Relaxed structures from a DFT study of these cases:
- an O vacancy near the interface of amorphous SiO2 on amorphous InGaZnO4 (model 2)
- an O vacancy with added H near the interface of amorphous SiO2 on amorphous InGaZnO4 (model 2)

They can include metastable forms and reference structures, such as a clean host or a free molecule. Learned potentials proposed many of the starting structures, and made any amorphous part.

A periodic cell (Ga20HIn20O149Si35Zn20, charge -1), relaxed in r2SCAN:
245
Lattice="11 0 0 0 11 0 0 0 26.7144" pbc="T T T"
In 8.319 5.781 0.029
In 10.994 9.079 0.079
Zn 8.997 1.208 0.246
O 6.964 1.465 0.165
O 3.533 9.09 0.178
O 7.218 3.969 0.527
Zn 10.692 3.579 0.622
O 6.639 6.916 0.721
O 6.845 9.514 0.884
O 9.747 10.604 0.969
Zn 5.92 0.186 1.051
Ga 2.549 10.565 1.132
Zn 2.659 7.613 1.277
O 9.758 7.902 1.339
Zn 2.319 2.612 1.745
O 3.961 6.289 1.697
O 4.232 0.088 1.813
O 9.512 2.46 1.77
O 1.448 9.229 1.835
O 0.997 4.139 1.994
O 9.052 5.4 2.036
O 1.626 0.897 2.159
Zn 10.719 6.601 2.333
In 8.511 9.298 2.287
Zn 10.568 0.798 2.441
In 7.895 3.506 2.59
In 5.714 6.738 2.606
O 1.499 6.89 2.942
O 3.515 3.382 2.96
In 2.858 5.311 3.213
O 6.601 2.06 3.338
O 7.473 7.708 3.439
Ga 4.583 10.314 3.491
O 8.959 10.909 3.514
O 6.757 5.145 3.619
Ga 1.64 8.643 3.659
O 3.553 8.81 3.71
O 6.398 10.253 3.707
In 0.092 3.69 3.807
Ga 8.506 6.059 3.799
Zn 4.818 2.459 4.001
O 0.18 1.714 4.226
Zn 1.948 0.906 4.273
Ga 7.376 0.742 4.424
O 9.165 4.161 4.352
O 4.452 6.347 4.427
O 10.085 6.809 4.389
O 3.901 0.683 4.508
O 0.942 10.091 4.617
O 1.562 4.739 5.038
Zn 10.097 0.162 5.137
Zn 6.912 8.747 5.113
Ga 5.755 5.238 5.322
O 4.574 3.75 5.533
Ga 3.747 7.802 5.477
O 1.822 7.853 5.54
O 8.671 1.46 5.599
O 5.068 9.102 5.959
O 8.38 9.646 6.015
Ga 2.787 3.71 6.093
In 0.246 6.446 6.125
O 6.655 6.847 6.127
O 6.233 1.015 6.178
O 2.382 1.893 6.18
O 7.096 4.347 6.331
In 9.077 3.38 6.376
In 4.366 0.149 6.545
Ga 1.128 9.589 6.465
O 0.018 0.082 6.911
Zn 6.21 2.768 7.149
O 9.564 5.448 7.081
O 4.014 6.778 7.06
Zn 7.944 0.533 7.268
Ga 0.922 1.618 7.323
O 10.932 3.159 7.345
Ga 7.748 5.899 7.311
O 2.743 9.957 7.252
O 10.909 8.427 7.408
Zn 5.602 7.858 7.532
Ga 9.097 8.931 7.511
O 2.65 4.194 7.839
O 8.073 2.415 8.028
O 1.103 6.252 8.185
Ga 2.984 5.983 8.329
O 8.221 7.54 8.347
O 4.514 0.667 8.639
O 5.236 3.372 8.605
Zn 0.181 4.559 8.701
O 8.501 10.268 8.694
Zn 3.45 2.571 8.786
O 1.738 1.551 8.963
O 7.198 5.366 9.049
O 5.503 8.862 9.094
Ga 0.727 7.931 9.231
In 3.567 9.798 9.189
O 2.65 7.865 9.612
Ga 8.543 2.829 9.743
Ga 5.618 4.67 9.795
O 4.051 5.732 9.835
Ga 8.766 6.268 9.792
Zn 10.054 10.692 9.878
O 9.953 1.65 10.049
O 0.744 9.716 9.957
O 9.517 4.484 10.097
O 10.357 7.218 10.199
In 7.259 9.098 10.192
Ga 0.708 2.116 10.351
In 5.22 1.22 10.683
O 3.828 2.801 10.725
O 1.11 3.94 10.65
O 7.097 2.308 10.761
Ga 3.678 7.144 11.133
O 3.681 10.67 11.129
O 7.923 7.219 11.163
O 9.039 9.815 11.351
Ga 2.822 4.071 11.494
O 6.415 10.588 11.476
O 5.799 4.804 11.643
O 1 1.14 11.829
O 5.327 7.742 11.842
In 1.693 10.179 11.814
Zn 10.63 4.708 11.873
O 2.912 5.809 12.232
In 9.679 7.998 12.271
Zn 6.512 3.22 12.444
O 2.829 8.446 12.394
In 8.179 0.501 12.479
In 4.782 9.584 12.633
In 6.713 6.329 12.674
O 10.854 6.337 12.775
O 5.497 1.748 13.085
O 10.466 3.183 13.221
Zn 1.493 7.173 13.201
O 2.695 3.466 13.257
O 7.99 4.076 13.321
O 0.348 9.017 13.343
In 1.218 2.023 13.69
Si 8.946 2.826 13.699
O 8.257 7.225 13.809
O 1.916 10.983 13.921
O 8.345 10.13 14.04
In 3.449 5.1 14.216
O 5.348 6.056 14.416
O 5.211 10.468 14.372
Si 5.28 1.056 14.542
Si 0.906 9.934 14.6
O 2.242 6.587 15.066
O 3.899 1.586 15.217
O 8.88 2.43 15.296
O 10.676 10.728 15.274
Si 8.39 7.374 15.416
Si 9.142 10.156 15.407
O 6.437 1.545 15.596
O 1.463 2.655 15.606
O 4.257 8.12 15.697
O 1.702 9.056 15.697
Si 5.431 7.006 15.761
O 9.298 8.613 15.911
O 6.875 7.641 15.958
Si 2.682 7.833 16.029
Si 2.948 2.491 16.111
O 9.039 6.051 16.065
O 3.742 4.001 16.166
Si 7.893 1.583 16.291
O 8.455 0.091 16.537
O 5.116 6.051 17.023
H 10.392 4.203 17.1
Si 9.509 5.322 17.425
Si 4.584 4.609 17.456
O 2.937 2.001 17.635
O 2.583 7.568 17.617
O 7.891 2.241 17.779
O 5.793 3.66 17.869
O 8.159 4.834 18.185
O 10.262 6.366 18.416
O 0.588 0.86 18.472
Si 7.275 3.534 18.516
O 3.584 4.763 18.692
Si 1.879 1.828 18.82
Si 2.599 7.931 19.189
O 1.311 3.249 19.336
O 9.78 9.821 19.392
O 2.99 9.472 19.486
Si 10.767 0.1 19.655
O 1.154 7.561 19.788
O 2.809 1.114 19.944
Si 10.835 6.648 19.895
O 3.67 7.03 19.989
O 7.181 3.45 20.134
Si 3.818 5.438 20.151
O 9.865 1.194 20.468
Si 2.52 10.633 20.52
O 0.151 5.228 20.636
O 0.923 10.524 20.648
Si 1.264 4.05 20.743
O 5.309 5.204 20.666
O 9.785 7.541 20.749
Si 9.281 9.069 20.78
O 2.688 4.758 21.086
O 7.686 9.114 21.105
Si 6.458 4.29 21.326
Si 9.349 0.679 21.927
O 0.992 2.908 21.855
O 9.81 10.085 21.985
O 3.175 10.54 21.964
O 7.729 0.601 22.062
O 7.435 5.268 22.145
O 5.717 3.227 22.281
O 5.618 9.922 22.421
Si 7.208 10.063 22.359
O 10.002 1.639 23.043
Si 4.327 10.632 23.067
Si 0.459 2.332 23.256
O 8.674 7.377 23.34
O 9.674 5.031 23.388
O 4.763 1.117 23.497
Si 8.239 5.804 23.454
Si 5.216 2.645 23.673
O 7.823 9.731 23.829
O 1.364 1.248 24.067
O 3.887 3.417 24.237
O 0.521 3.551 24.296
O 0.961 6.069 24.313
Si 8.839 8.593 24.404
O 3.767 9.891 24.372
Si 10.795 4.961 24.522
O 6.401 2.824 24.77
O 7.51 5.528 24.84
O 10.297 9.047 24.841
O 3.261 7.33 24.879
O 5.593 8.426 25.445
Si 3.993 8.684 25.408
Si 2.058 6.406 25.455
Si 1.187 1.294 25.697
Si 3.426 3.554 25.778
O 8.149 8.063 25.808
O 2.708 4.98 25.999
O 10.203 4.98 26.049
O 10.769 1.88 26.206
O 2.363 2.376 26.295
O 1.515 10.829 26.286
Si 6.337 2.917 26.393
O 1.298 7.201 26.634
Si 6.728 8.274 26.558
O 4.736 3.201 26.706

A periodic cell (Ga20HIn20O149Si35Zn20, net moment 1 μB), relaxed in r2SCAN:
245
Lattice="11 0 0 0 11 0 0 0 26.7144" pbc="T T T"
In 8.349 5.811 0.06
In 10.982 9.07 0.072
Zn 9.002 1.208 0.233
O 6.968 1.491 0.159
O 3.522 9.08 0.168
O 7.216 3.99 0.542
Zn 10.706 3.571 0.606
O 6.65 6.927 0.73
O 6.801 9.518 0.891
Zn 5.893 0.202 0.982
O 9.729 10.594 0.971
Ga 2.535 10.553 1.107
Zn 2.655 7.598 1.255
O 9.73 7.875 1.319
Zn 2.333 2.585 1.726
O 3.943 6.263 1.688
O 4.222 0.088 1.784
O 9.53 2.458 1.782
O 1.435 9.215 1.82
O 1.01 4.119 1.998
O 9.06 5.381 2.065
O 1.616 0.88 2.153
Zn 10.698 6.599 2.339
In 8.48 9.282 2.265
Zn 10.557 0.769 2.431
In 7.888 3.485 2.579
In 5.699 6.7 2.593
O 1.477 6.871 2.937
O 3.49 3.344 2.998
In 2.821 5.278 3.181
O 6.601 2.04 3.342
O 7.455 7.681 3.434
Ga 4.573 10.286 3.443
O 8.941 10.874 3.519
O 6.746 5.112 3.625
Ga 1.633 8.624 3.636
O 3.546 8.777 3.689
O 6.378 10.226 3.72
In 0.057 3.645 3.776
Ga 8.487 6.038 3.81
Zn 4.818 2.42 3.997
Zn 1.929 0.875 4.248
O 0.16 1.678 4.232
Ga 7.364 0.712 4.414
O 9.147 4.131 4.378
O 4.429 6.286 4.418
O 10.057 6.794 4.412
O 3.879 0.646 4.473
O 0.928 10.056 4.608
O 1.537 4.691 5.047
Zn 10.088 0.129 5.129
Zn 6.896 8.72 5.092
Ga 5.739 5.186 5.311
O 1.807 7.814 5.529
Ga 3.728 7.751 5.452
O 8.649 1.406 5.614
O 4.59 3.674 5.577
O 5.048 9.047 5.943
O 8.341 9.611 6.04
Ga 2.774 3.652 6.069
In 0.25 6.385 6.095
O 6.655 6.792 6.106
O 6.2 0.988 6.187
O 2.362 1.839 6.19
In 9.046 3.315 6.379
O 7.057 4.289 6.374
Ga 1.104 9.533 6.446
In 4.333 0.089 6.484
O 10.992 0.021 6.911
O 3.999 6.73 7.045
O 9.559 5.382 7.114
Zn 6.15 2.731 7.185
O 2.715 9.904 7.235
Zn 7.899 0.464 7.256
Ga 0.9 1.552 7.329
Ga 7.74 5.855 7.296
O 10.908 3.094 7.357
O 10.893 8.366 7.413
Zn 5.591 7.809 7.488
Ga 9.082 8.888 7.516
O 2.78 4.135 7.829
O 8.044 2.35 8.063
O 1.093 6.167 8.161
Ga 2.973 5.948 8.32
O 8.21 7.484 8.342
O 4.46 0.613 8.556
Zn 0.051 4.551 8.646
O 8.455 10.205 8.715
Zn 3.393 2.538 8.808
O 5.38 3.097 8.896
O 1.709 1.492 8.98
O 7.171 5.32 9.037
O 5.466 8.795 9.057
Ga 0.701 7.87 9.206
In 3.55 9.739 9.152
O 2.618 7.798 9.587
Ga 8.581 2.768 9.746
Ga 5.619 4.665 9.811
O 4.054 5.682 9.827
Ga 8.739 6.22 9.778
Zn 9.983 10.64 9.91
O 0.652 9.639 9.975
O 9.965 1.591 10.059
O 9.502 4.44 10.1
O 10.35 7.134 10.194
In 7.189 9.02 10.183
In 5.262 1.26 10.431
Ga 0.71 2.085 10.374
O 1.11 3.901 10.69
O 3.729 2.666 10.793
O 7.276 2.149 10.946
Ga 3.667 7.124 11.124
O 7.908 7.168 11.145
O 3.618 10.664 11.053
O 8.916 9.796 11.402
O 6.274 10.586 11.352
Ga 2.825 4.036 11.525
O 5.811 4.774 11.66
Zn 10.682 4.73 11.839
O 5.317 7.771 11.808
In 1.661 10.17 11.758
O 0.9 1.117 11.882
O 2.926 5.785 12.235
In 9.693 7.975 12.216
In 7.914 0.516 12.374
O 2.806 8.421 12.358
Zn 6.53 3.256 12.5
In 4.678 9.624 12.604
In 6.692 6.368 12.688
O 10.845 6.33 12.797
Zn 1.49 7.168 13.215
O 5.993 1.656 13.325
O 10.476 3.256 13.33
O 2.73 3.451 13.292
O 0.345 9.032 13.308
O 7.981 4.287 13.371
In 1.261 1.977 13.712
O 8.218 7.406 13.768
Si 8.968 3.129 13.872
O 2.054 10.92 13.853
O 8.319 10.626 14.147
In 3.457 5.108 14.244
O 5.349 6.112 14.409
O 5.262 10.399 14.364
Si 0.975 9.941 14.537
Si 5.445 0.954 14.697
O 2.235 6.586 15.071
O 10.799 10.865 15.149
O 4.027 1.597 15.182
O 8.736 2.599 15.379
Si 8.376 7.547 15.376
Si 9.253 10.386 15.403
O 1.557 2.591 15.609
O 4.228 8.144 15.709
O 1.669 9.046 15.682
Si 5.433 7.066 15.76
O 9.295 8.808 15.779
O 6.46 1.325 15.924
O 6.859 7.755 15.935
O 9.053 6.241 16.034
Si 2.66 7.836 16.043
Si 3.053 2.461 16.107
O 3.81 3.994 16.163
Si 7.946 1.627 16.462
O 8.759 0.255 16.673
H 10.379 4.348 16.998
O 5.152 6.081 17.005
Si 9.511 5.463 17.379
Si 4.627 4.639 17.46
O 3.015 1.976 17.63
O 2.55 7.586 17.627
O 7.977 2.331 17.912
O 5.845 3.71 17.895
O 8.165 4.952 18.128
O 10.287 6.463 18.389
O 0.637 0.857 18.456
Si 7.325 3.651 18.562
O 3.606 4.796 18.674
Si 1.928 1.827 18.804
Si 2.598 7.96 19.2
O 1.349 3.253 19.298
O 9.815 9.823 19.383
O 2.996 9.499 19.483
Si 10.793 0.113 19.638
O 1.168 7.583 19.826
Si 10.842 6.677 19.891
O 2.841 1.133 19.951
O 3.686 7.06 19.973
Si 3.814 5.468 20.142
O 7.256 3.598 20.173
O 9.878 1.208 20.435
Si 2.535 10.657 20.529
O 0.134 5.224 20.574
Si 1.262 4.059 20.703
O 5.294 5.234 20.677
O 0.939 10.557 20.655
O 9.787 7.551 20.755
Si 9.295 9.085 20.773
O 2.671 4.792 21.058
O 7.697 9.132 21.09
Si 6.457 4.364 21.363
O 0.993 2.928 21.827
Si 9.354 0.702 21.894
O 7.733 0.625 22.022
O 9.816 10.109 21.973
O 3.181 10.558 21.976
O 7.379 5.365 22.205
O 5.738 3.253 22.277
Si 7.215 10.089 22.335
O 5.626 9.939 22.401
O 10.002 1.661 23.013
Si 4.345 10.651 23.065
Si 0.459 2.348 23.228
O 9.642 5.047 23.4
O 8.691 7.419 23.363
O 4.794 1.134 23.495
Si 8.229 5.859 23.493
Si 5.231 2.667 23.667
O 7.821 9.777 23.815
O 1.363 1.266 24.048
O 3.891 3.425 24.227
O 0.508 3.561 24.278
O 0.938 6.081 24.299
Si 8.835 8.649 24.409
O 3.792 9.917 24.379
Si 10.78 4.967 24.516
O 6.41 2.867 24.77
O 10.293 9.107 24.843
O 7.517 5.589 24.889
O 3.235 7.348 24.851
Si 2.042 6.415 25.432
O 5.579 8.402 25.439
Si 3.984 8.687 25.392
Si 1.185 1.301 25.675
Si 3.424 3.567 25.764
O 8.145 8.131 25.817
O 2.7 4.992 25.979
O 10.21 4.979 26.055
O 10.767 1.879 26.198
O 2.36 2.386 26.287
O 1.511 10.836 26.27
Si 6.338 2.948 26.391
O 1.286 7.201 26.621
Si 6.714 8.28 26.553
O 4.732 3.219 26.704

A periodic cell (Ga20HIn20O149Si35Zn20, net moment 1 μB), relaxed in r2SCAN:
245
Lattice="11 0 0 0 11 0 0 0 26.7144" pbc="T T T"
O 6.991 1.522 0.139
In 8.407 5.888 0.123
In 10.995 9.065 0.078
Zn 9.022 1.191 0.218
O 3.519 9.094 0.175
O 7.239 4.029 0.527
Zn 10.7 3.568 0.598
O 6.69 6.995 0.752
O 6.77 9.576 0.926
O 9.731 10.572 0.981
Zn 5.928 0.306 1.095
Ga 2.535 10.568 1.101
Zn 2.656 7.603 1.251
O 9.703 7.811 1.265
Zn 2.333 2.581 1.702
O 3.93 6.255 1.673
O 4.211 0.105 1.796
O 9.524 2.446 1.777
O 1.416 9.224 1.804
O 0.998 4.104 2
O 1.598 0.887 2.146
O 9.057 5.351 2.099
In 8.466 9.237 2.251
Zn 10.539 0.747 2.43
Zn 10.67 6.577 2.366
In 7.852 3.454 2.555
In 5.681 6.683 2.582
O 3.524 3.352 2.927
O 1.456 6.863 2.915
In 2.793 5.256 3.16
O 6.554 1.969 3.266
O 7.435 7.651 3.447
Ga 4.516 10.264 3.442
O 8.896 10.821 3.519
O 6.702 5.073 3.614
Ga 1.59 8.611 3.623
O 3.496 8.755 3.676
O 6.315 10.189 3.742
In 0.004 3.619 3.757
Ga 8.446 5.995 3.832
Zn 4.778 2.385 3.978
Zn 1.872 0.847 4.248
O 0.11 1.65 4.229
Ga 7.312 0.668 4.389
O 9.089 4.086 4.378
O 4.381 6.257 4.412
O 10.02 6.764 4.408
O 3.812 0.631 4.467
O 0.87 10.029 4.6
O 1.497 4.644 5.038
Zn 10.041 0.115 5.123
Zn 6.829 8.687 5.092
Ga 5.68 5.134 5.293
Ga 3.662 7.709 5.446
O 1.746 7.783 5.516
O 8.572 1.357 5.598
O 4.526 3.626 5.566
O 4.973 9.006 5.94
Ga 2.715 3.603 6.079
In 0.209 6.329 6.079
O 6.596 6.734 6.091
O 8.229 9.592 6.098
O 6.116 0.963 6.189
O 2.298 1.789 6.25
In 8.972 3.251 6.369
O 6.989 4.229 6.378
Ga 1.028 9.482 6.438
In 4.244 0.06 6.473
O 10.913 10.967 6.915
O 9.493 5.32 7.094
O 3.909 6.689 7.05
Zn 7.799 0.388 7.237
Zn 6.074 2.687 7.2
O 2.631 9.864 7.233
Ga 7.675 5.8 7.292
Ga 0.82 1.49 7.378
O 10.818 3.022 7.367
O 10.812 8.301 7.396
Zn 5.527 7.741 7.457
Ga 9.007 8.838 7.541
O 2.733 4.095 7.841
O 7.995 2.256 8.078
O 1.007 6.091 8.173
Ga 2.902 5.902 8.34
O 8.156 7.41 8.336
O 4.332 0.588 8.542
Zn 10.868 4.522 8.6
Zn 3.259 2.491 8.817
O 8.349 10.132 8.774
O 5.315 3.06 8.924
O 7.083 5.28 9.038
O 5.382 8.743 9.01
O 1.566 1.457 9.062
In 3.49 9.668 9.127
Ga 0.586 7.782 9.178
O 2.496 7.745 9.603
Ga 8.537 2.688 9.756
Ga 5.55 4.631 9.842
Ga 8.648 6.153 9.784
O 4.008 5.673 9.857
O 0.447 9.545 9.944
Zn 9.826 10.588 9.976
O 9.423 4.371 10.069
O 10.261 7.059 10.226
In 7.044 8.985 10.186
In 5.19 1.262 10.343
O 9.868 1.511 10.27
Ga 0.638 1.976 10.539
O 3.634 2.614 10.786
O 7.2 2.036 10.931
O 0.97 3.755 10.996
O 3.452 10.546 11.038
Ga 3.527 7.069 11.141
O 7.811 7.16 11.123
O 6.059 10.554 11.333
Ga 2.726 3.904 11.644
O 8.762 9.764 11.565
O 5.869 4.76 11.71
In 1.519 9.991 11.66
O 5.143 7.862 11.795
O 0.92 0.956 12.024
Zn 10.425 4.491 12.074
In 9.644 7.874 12.196
In 7.678 0.417 12.318
O 2.897 5.665 12.305
O 2.631 8.259 12.395
Zn 6.73 3.286 12.463
In 6.498 6.53 12.624
In 4.422 9.672 12.713
O 8.592 3.584 12.909
O 10.713 6.207 12.875
Zn 1.415 6.915 13.224
O 0.258 9.034 13.283
O 2.977 3.274 13.382
O 6.298 1.739 13.511
In 1.548 1.765 13.823
O 10.851 3.034 13.805
O 8.118 7.386 13.754
O 2.353 10.612 13.847
O 9.045 0.994 13.959
Si 9.315 2.737 14.068
In 3.53 5.008 14.292
O 5.607 10.408 14.259
O 5.347 6.169 14.414
Si 1.104 9.786 14.465
Si 5.699 0.926 14.798
O 8.822 9.507 15.056
O 0.122 10.931 15.087
O 2.233 6.401 15.159
Si 8.212 8 15.245
Si 9.52 10.941 15.197
O 4.269 1.473 15.326
O 8.627 2.987 15.524
O 4.092 8.178 15.633
O 1.819 2.395 15.731
Si 5.369 7.185 15.717
O 1.492 8.82 15.682
O 6.704 8.051 15.836
O 6.699 1.207 16.07
Si 2.584 7.709 16.071
Si 3.304 2.384 16.234
O 4.017 3.943 16.205
O 9.101 7.136 16.267
H 10.366 4.972 16.453
O 9.156 0.637 16.592
Si 8.087 1.859 16.585
O 5.174 6.199 16.979
Si 9.574 5.915 17.239
Si 4.745 4.732 17.475
O 2.562 7.58 17.67
O 3.268 1.991 17.785
O 6.021 3.905 17.938
O 8.306 5.168 17.941
O 8.104 2.497 18.054
O 10.473 6.564 18.405
O 0.8 0.877 18.475
Si 7.513 3.91 18.574
O 3.697 4.859 18.667
Si 2.077 1.856 18.869
Si 2.668 8.006 19.232
O 1.464 3.288 19.306
O 9.903 9.863 19.36
O 3.064 9.553 19.475
Si 10.9 0.144 19.63
Si 10.943 6.734 19.936
O 1.276 7.633 19.939
O 3.789 7.121 19.968
O 2.916 1.168 20.076
Si 3.885 5.528 20.143
O 7.493 3.933 20.183
O 9.975 1.254 20.391
O 0.199 5.258 20.578
Si 2.601 10.666 20.577
Si 1.337 4.103 20.706
O 5.356 5.292 20.678
O 1.004 10.561 20.671
O 9.853 7.6 20.762
Si 9.364 9.136 20.759
O 2.736 4.859 21.052
O 7.763 9.178 21.056
Si 6.559 4.509 21.389
Si 9.404 0.764 21.841
O 1.06 2.978 21.828
O 7.781 0.683 21.925
O 9.868 10.174 21.947
O 3.222 10.498 22.024
O 5.887 3.315 22.24
O 7.356 5.552 22.29
Si 7.271 10.153 22.288
O 5.685 9.974 22.372
O 10.026 1.731 22.965
Si 4.42 10.689 23.067
Si 0.487 2.397 23.214
O 4.869 1.199 23.389
O 9.635 5.116 23.424
O 8.752 7.527 23.401
Si 5.316 2.723 23.614
Si 8.26 5.984 23.559
O 7.876 9.896 23.777
O 1.377 1.304 24.027
O 3.962 3.462 24.173
O 0.507 3.603 24.267
O 0.947 6.12 24.276
Si 8.863 8.775 24.428
O 3.904 10.024 24.431
Si 10.789 5.011 24.525
O 6.476 2.912 24.74
O 3.222 7.443 24.796
O 10.325 9.225 24.856
O 7.563 5.723 24.959
Si 2.069 6.464 25.389
Si 4.002 8.74 25.397
O 5.582 8.399 25.454
Si 1.213 1.332 25.657
Si 3.467 3.605 25.709
O 8.148 8.3 25.828
O 2.76 5.043 25.9
O 10.241 5.009 26.069
O 10.785 1.889 26.186
O 2.383 2.439 26.241
O 1.551 10.874 26.251
Si 6.377 2.985 26.363
O 1.309 7.22 26.595
Si 6.717 8.349 26.57
O 4.768 3.249 26.652

A periodic cell (Ga20HIn20O149Si35Zn20, charge -1), relaxed in r2SCAN:
245
Lattice="11 0 0 0 11 0 0 0 26.7144" pbc="T T T"
O 7.005 1.559 0.137
In 8.402 5.952 0.131
In 0.012 9.091 0.074
Zn 9.017 1.199 0.206
O 3.505 9.119 0.169
O 7.223 4.08 0.512
Zn 10.682 3.594 0.592
O 6.692 7.085 0.754
O 6.796 9.677 0.952
O 9.75 10.589 0.977
Ga 2.555 10.599 1.101
O 9.706 7.812 1.235
Zn 2.657 7.629 1.255
Zn 6.052 0.466 1.39
Zn 2.326 2.603 1.699
O 3.93 6.272 1.656
O 4.227 0.114 1.805
O 9.509 2.46 1.757
O 1.419 9.252 1.797
O 0.988 4.116 1.991
O 1.601 0.91 2.139
O 9.047 5.365 2.087
In 8.481 9.236 2.249
Zn 10.539 0.769 2.419
Zn 10.665 6.579 2.36
In 7.837 3.464 2.53
In 5.678 6.699 2.572
O 3.564 3.381 2.867
O 1.453 6.878 2.893
O 6.527 1.888 3.144
In 2.794 5.269 3.148
O 7.438 7.653 3.446
Ga 4.488 10.257 3.444
O 8.877 10.829 3.51
O 6.686 5.066 3.593
Ga 1.574 8.621 3.618
O 3.479 8.748 3.666
O 6.292 10.19 3.737
In 10.998 3.642 3.762
Ga 8.438 5.993 3.829
Zn 4.756 2.375 3.952
O 0.093 1.663 4.205
Zn 1.855 0.858 4.253
Ga 7.292 0.659 4.398
O 9.063 4.089 4.357
O 4.376 6.265 4.402
O 10.021 6.764 4.389
O 3.797 0.636 4.466
O 0.853 10.042 4.591
O 1.508 4.655 5.016
Zn 10.027 0.132 5.111
Zn 6.821 8.684 5.091
Ga 5.669 5.139 5.281
Ga 3.65 7.713 5.441
O 4.521 3.618 5.534
O 1.735 7.797 5.504
O 8.559 1.382 5.575
O 4.96 9.014 5.929
Ga 2.712 3.61 6.067
In 0.202 6.342 6.075
O 6.584 6.744 6.08
O 8.218 9.61 6.086
O 6.112 0.978 6.156
O 2.275 1.8 6.23
In 8.961 3.271 6.362
O 6.973 4.24 6.371
Ga 1.014 9.498 6.434
In 4.24 0.065 6.47
O 10.897 10.986 6.904
O 3.901 6.692 7.042
O 9.476 5.334 7.082
Zn 7.798 0.408 7.232
Zn 6.065 2.696 7.199
O 2.618 9.878 7.225
Ga 7.659 5.815 7.289
Ga 0.807 1.507 7.375
O 10.812 3.043 7.353
O 10.803 8.315 7.387
Zn 5.512 7.752 7.456
Ga 8.998 8.856 7.534
O 2.738 4.105 7.826
O 7.988 2.27 8.067
O 1.001 6.102 8.167
Ga 2.894 5.912 8.339
O 8.144 7.427 8.327
O 4.325 0.609 8.53
Zn 10.855 4.539 8.595
Zn 3.256 2.504 8.812
O 8.346 10.154 8.762
O 5.31 3.072 8.922
O 7.074 5.297 9.036
O 5.37 8.77 9
O 1.557 1.477 9.057
In 3.471 9.689 9.127
Ga 0.584 7.799 9.175
O 2.493 7.753 9.596
Ga 8.529 2.706 9.748
Ga 5.543 4.642 9.845
Ga 8.641 6.173 9.779
O 3.998 5.682 9.857
O 0.458 9.565 9.936
Zn 9.83 10.601 9.964
O 9.415 4.389 10.066
O 10.258 7.074 10.22
In 7.035 9.005 10.18
In 5.176 1.274 10.35
O 9.863 1.528 10.257
Ga 0.631 1.996 10.539
O 3.615 2.633 10.781
O 7.196 2.062 10.929
O 0.957 3.773 11.006
O 3.45 10.575 11.04
Ga 3.522 7.091 11.135
O 7.81 7.178 11.123
O 6.064 10.571 11.345
Ga 2.718 3.929 11.64
O 8.778 9.784 11.557
O 5.854 4.773 11.717
In 1.515 10.016 11.666
O 5.138 7.875 11.792
O 0.907 0.98 12.03
Zn 10.41 4.522 12.063
In 9.643 7.898 12.19
In 7.7 0.445 12.302
O 2.885 5.691 12.303
O 2.627 8.286 12.395
Zn 6.734 3.304 12.466
In 6.497 6.547 12.622
In 4.437 9.696 12.706
O 8.599 3.602 12.917
O 10.705 6.23 12.881
Zn 1.407 6.945 13.216
O 0.26 9.059 13.307
O 2.978 3.301 13.383
O 6.313 1.757 13.524
In 1.55 1.795 13.825
O 10.855 3.062 13.839
O 8.114 7.426 13.759
O 2.348 10.651 13.862
O 9.054 1.022 13.984
Si 9.319 2.761 14.083
In 3.538 5.042 14.278
O 5.593 10.426 14.286
O 5.352 6.202 14.43
Si 1.107 9.817 14.481
Si 5.706 0.947 14.805
O 8.823 9.539 15.086
O 0.125 10.953 15.12
O 2.237 6.428 15.165
Si 8.213 8.031 15.25
Si 9.525 10.972 15.218
O 4.281 1.512 15.334
O 8.62 3.019 15.538
O 1.825 2.422 15.74
Si 5.376 7.215 15.73
O 4.098 8.206 15.659
O 1.503 8.854 15.701
O 6.712 8.078 15.86
O 6.7 1.228 16.088
Si 2.587 7.733 16.075
Si 3.312 2.42 16.233
O 4.02 3.98 16.213
O 9.107 7.158 16.265
H 10.374 4.993 16.467
O 9.16 0.671 16.614
Si 8.086 1.887 16.595
O 5.187 6.232 16.998
Si 9.577 5.943 17.24
Si 4.747 4.765 17.48
O 2.557 7.59 17.678
O 3.279 2.029 17.79
O 8.309 5.199 17.947
O 6.02 3.936 17.954
O 8.103 2.527 18.067
O 10.471 6.599 18.409
O 0.805 0.912 18.47
Si 7.515 3.943 18.579
O 3.7 4.893 18.677
Si 2.082 1.891 18.863
Si 2.666 8.034 19.23
O 1.467 3.322 19.306
O 9.906 9.895 19.354
O 3.06 9.584 19.461
Si 10.903 0.178 19.621
Si 10.943 6.768 19.938
O 1.275 7.668 19.945
O 3.785 7.157 19.979
O 2.916 1.201 20.073
Si 3.887 5.563 20.148
O 7.498 3.976 20.19
O 9.977 1.291 20.377
O 0.201 5.292 20.578
Si 2.602 10.697 20.565
Si 1.339 4.136 20.706
O 5.358 5.334 20.689
O 1.005 10.594 20.663
O 9.854 7.636 20.764
Si 9.366 9.173 20.755
O 2.737 4.892 21.057
O 7.765 9.215 21.051
Si 6.562 4.548 21.396
Si 9.4 0.805 21.827
O 1.058 3.01 21.825
O 7.777 0.722 21.899
O 9.87 10.217 21.936
O 3.233 10.517 22.006
O 5.89 3.348 22.235
O 7.358 5.591 22.298
Si 7.274 10.194 22.284
O 5.691 9.998 22.376
O 10.016 1.773 22.951
Si 4.42 10.716 23.061
Si 0.479 2.433 23.212
O 4.869 1.228 23.365
O 9.644 5.186 23.422
O 8.731 7.588 23.4
Si 5.319 2.749 23.608
Si 8.261 6.039 23.564
O 7.895 9.964 23.768
O 1.368 1.335 24.017
O 3.963 3.487 24.161
O 0.493 3.641 24.257
O 0.968 6.149 24.267
Si 8.863 8.832 24.432
O 3.882 10.054 24.416
Si 10.794 5.057 24.526
O 6.482 2.937 24.727
O 3.254 7.468 24.794
O 10.336 9.256 24.847
O 7.568 5.777 24.964
Si 2.091 6.494 25.382
Si 4.008 8.783 25.399
O 5.595 8.492 25.464
Si 1.212 1.359 25.652
Si 3.472 3.627 25.701
O 8.144 8.385 25.832
O 2.774 5.07 25.888
O 10.24 5.051 26.064
O 10.781 1.913 26.172
O 2.38 2.47 26.223
O 1.561 10.905 26.246
Si 6.386 3.008 26.354
O 4.773 3.267 26.634
O 1.322 7.25 26.579
Si 6.721 8.458 26.595
